Relaxed structures from a DFT study of a regular O atom near the interface of amorphous SiO2 on amorphous InGaZnO4

They can include metastable forms and reference structures, such as a clean host or a free molecule. Learned potentials proposed many of the starting structures, and made any amorphous part.

A reaction's end (Ga20HIn20O150Si35Zn20, charge +1), relaxed in HSE06:
246
Lattice="11 0 0 0 11 0 0 0 26.3236" pbc="T T T"
O 4.823 10.342 0.017
Si 9.362 10.027 0.127
O 7.683 9.921 0.222
O 6.812 1.897 0.332
Zn 0.503 5.85 0.378
O 1.639 7.551 0.395
O 9.814 0.494 0.461
O 4.724 3.733 0.547
Zn 8.928 2.131 0.561
Ga 6.348 0.174 0.673
O 2.195 2.496 0.71
O 2.148 10.421 0.735
O 9.627 6.121 0.779
In 5.473 5.774 0.88
O 6.758 7.383 1.141
O 10.118 8.996 1.196
Ga 1.035 9.047 1.548
Zn 3.084 3.86 1.911
In 8.71 7.461 1.998
O 9.126 3.214 2.146
O 1.087 4.831 2.119
In 1.922 1.052 2.208
O 6.195 0.01 2.463
O 4.305 5.415 2.618
Ga 10.729 3.717 2.836
O 2.009 8.195 2.983
O 0.725 10.442 3.005
Zn 5.058 9.593 3.134
O 6.009 2.915 3.204
O 3.481 10.762 3.242
O 0.538 2.18 3.414
O 3.19 2.47 3.408
Zn 1.071 6.385 3.397
O 10.224 6.871 3.407
Zn 7.884 2.623 3.475
Zn 3.607 7.002 3.64
O 8.085 8.643 3.68
Ga 5.524 4.568 3.81
In 4.981 1.265 3.948
O 6.991 5.642 4.019
Zn 7.493 10.434 3.959
Ga 2.113 9.82 4.122
H 10.077 5.476 4.219
O 5.039 8.075 4.227
O 8.552 0.975 4.347
O 10.076 4.511 4.5
In 10.655 0.711 4.642
Zn 6.799 7.479 4.823
O 2.343 6.22 4.885
In 9.8 8.176 4.92
O 5.827 10.644 5.014
Ga 2.536 2.235 5.166
O 1.772 0.565 5.353
O 4.705 4.615 5.46
O 7.192 3.149 5.647
O 10.678 9.858 5.634
O 2.646 9.024 5.685
In 8.05 5.053 5.765
O 4.274 1.938 5.905
O 8.407 7.078 6.011
Zn 4.843 9.223 6.036
O 1.834 3.622 6.175
Ga 3.069 5.048 6.197
O 0.103 7.084 6.219
O 10.195 1.949 6.333
Zn 10.845 3.794 6.341
In 8.067 1.416 6.488
Ga 1.831 7.564 6.511
Ga 5.523 3.45 6.737
O 6.101 7.973 7.003
O 8.171 10.432 7.079
In 1.957 10.51 7.24
O 9.461 4.866 7.353
O 2.904 6.373 7.432
Zn 10.024 9.87 7.523
O 6.628 4.893 7.617
O 4.162 10.165 7.626
Ga 4.457 0.969 7.669
O 6.124 1.756 7.654
Ga 10.013 6.705 7.665
Ga 7.484 8.882 7.812
O 4.007 3.897 7.938
O 2.689 1.322 8.092
O 1.57 8.651 8.186
O 9.185 8.232 8.334
O 0.272 -0.001 8.427
Zn 10.434 1.725 8.381
Zn 5.688 6.643 8.422
O 8.52 2.251 8.467
Ga 2.407 3.059 8.508
Ga 7.917 4.009 8.696
O 0.58 3.327 8.752
O 0.328 6.218 8.913
In 2.279 6.992 9.414
Ga 6.668 1.482 9.488
O 4.327 7.641 9.515
O 6.826 9.284 9.51
O 4.919 0.739 9.73
Ga 10.765 4.692 9.723
In 4.705 9.625 9.748
O 6.575 3.318 9.937
Zn 4.781 4.095 9.874
O 8.928 4.886 9.972
Zn 0.893 9.644 10.004
O 3.092 3.009 10.291
O 6.297 6.168 10.421
O 3.483 5.556 10.58
O 7.64 0.745 10.831
O 2.817 10.13 10.769
In 8.331 9.702 10.878
O 10.289 10.375 10.856
In 3.125 1.119 11.082
O 1.381 7.996 11.117
Ga 7.92 5.851 11.253
Ga 4.769 6.735 11.332
O 0.528 4.959 11.375
O 9.77 2.505 11.465
Zn 2.361 4.289 11.564
O 8.975 7.279 11.679
Ga 10.585 0.892 11.895
In 7.752 2.636 11.874
O 1.274 1.599 12.044
O 4.75 8.498 12.052
O 5.721 2.472 12.35
In 0.132 6.902 12.378
O 7.57 4.626 12.579
Zn 10.569 3.827 12.667
In 2.692 8.906 12.753
O 7.564 9.494 12.788
O 3.613 1.131 13.127
O 4.573 5.717 13.074
O 9.926 0.028 13.446
O 2.197 6.854 13.404
O 2.476 4.169 13.489
Zn 8.513 7.923 13.535
Ga 5.758 9.197 13.534
Si 5.134 1.537 13.565
O 5.942 0.13 13.698
O 10.223 5.496 13.67
O 10.404 8.38 13.719
Zn 7.919 0.177 13.818
O 1.371 10.126 13.765
In 5.962 4.242 13.92
Si 3.132 5.626 13.917
O 8.241 2.09 14.036
In 1.917 2.07 14.055
O 10.866 2.679 14.189
Si 10.846 9.866 14.175
O 6.687 7.782 14.409
O 4.094 9.2 14.52
O 5.149 2.555 14.788
Si 9.474 2.544 15.017
Si 9.765 5.455 15.221
O 8.673 6.651 15.446
O 6.369 5.334 15.533
O 3.458 5.641 15.495
O 9.098 4.025 15.565
Si 7.029 6.753 15.637
O 10.394 10.018 15.735
O 2.107 2.002 16.021
O 0.056 5.69 16.143
Si 4.072 9.668 16.091
O 9.725 1.536 16.246
O 5.409 10.547 16.298
O 2.77 10.508 16.505
O 7.92 10.745 16.471
Si 9.523 10.993 16.68
Si 3.623 5.11 17.023
O 4.412 3.725 17.07
O 6.667 7.428 17.052
O 4.218 8.43 17.101
Si 2.491 0.976 17.168
Si 6.534 0.159 17.255
O 6.331 1.757 17.375
O 2.121 4.959 17.625
Si 0.606 5.512 17.638
Si 4.99 2.505 17.927
Si 5.277 7.495 17.881
O 3.817 1.396 18.014
O 4.493 6.096 17.973
O 9.94 10.742 18.207
O 1.304 0.87 18.257
O 0.586 6.99 18.303
O 10.626 4.53 18.477
O 6.501 10.527 18.743
Si 10.947 0.676 19.075
O 10.12 2.048 19.29
O 5.752 8.075 19.326
O 5.407 3.061 19.395
O 2.627 8.115 19.608
Si 10.376 3.563 19.742
Si 1.194 7.371 19.734
Si 5.904 9.593 19.91
O 3.156 3.951 20.392
O 4.384 9.956 20.354
O 0.28 0.001 20.494
O 0.208 8.366 20.538
Si 4.736 3.809 20.635
O 1.421 6.013 20.567
O 0.682 3.515 20.677
O 9.138 4.1 20.664
O 5.277 5.326 20.831
Si 3.368 8.818 20.87
Si 1.83 4.546 21.062
O 6.772 9.747 21.257
Si 0.648 9.7 21.358
O 4.086 7.637 21.738
O 2.222 9.572 21.724
O 4.995 2.965 21.988
Si 5.06 6.382 22.028
Si 8.853 3.933 22.241
O 6.536 6.932 22.338
O 7.568 3.011 22.507
O 2.007 4.665 22.659
O 8.953 8.007 22.841
O 10.888 9.779 22.764
Si 6.81 10.333 22.781
O 6.129 0.798 22.87
Si 6.141 2.397 22.96
O 10.181 3.362 22.958
O 8.582 5.376 23.004
O 8.39 10.57 23.106
Si 7.887 6.856 23.169
O 4.451 5.536 23.303
Si 9.482 9.435 23.424
Si 2.999 5.036 23.853
O 6.164 9.341 23.858
O 5.796 2.867 24.477
Si 10.633 3.418 24.511
O 2.452 6.341 24.664
O 0.797 2.33 24.786
O 3.018 3.703 24.795
O 7.578 6.883 24.767
O 10.986 4.917 25.039
O 2.955 9.097 25.003
O 9.723 9.365 25.019
O 3.044 0.929 25.112
O 9.227 3.166 25.311
Si 2.294 2.368 25.404
In 8.747 5.249 25.528
Si 2.865 7.581 25.615
In 6.301 8.408 25.642
Si 3.256 10.476 25.833
Si 6.015 3.2 26.036
O 4.395 7.273 26.148
O 6.934 4.539 26.25
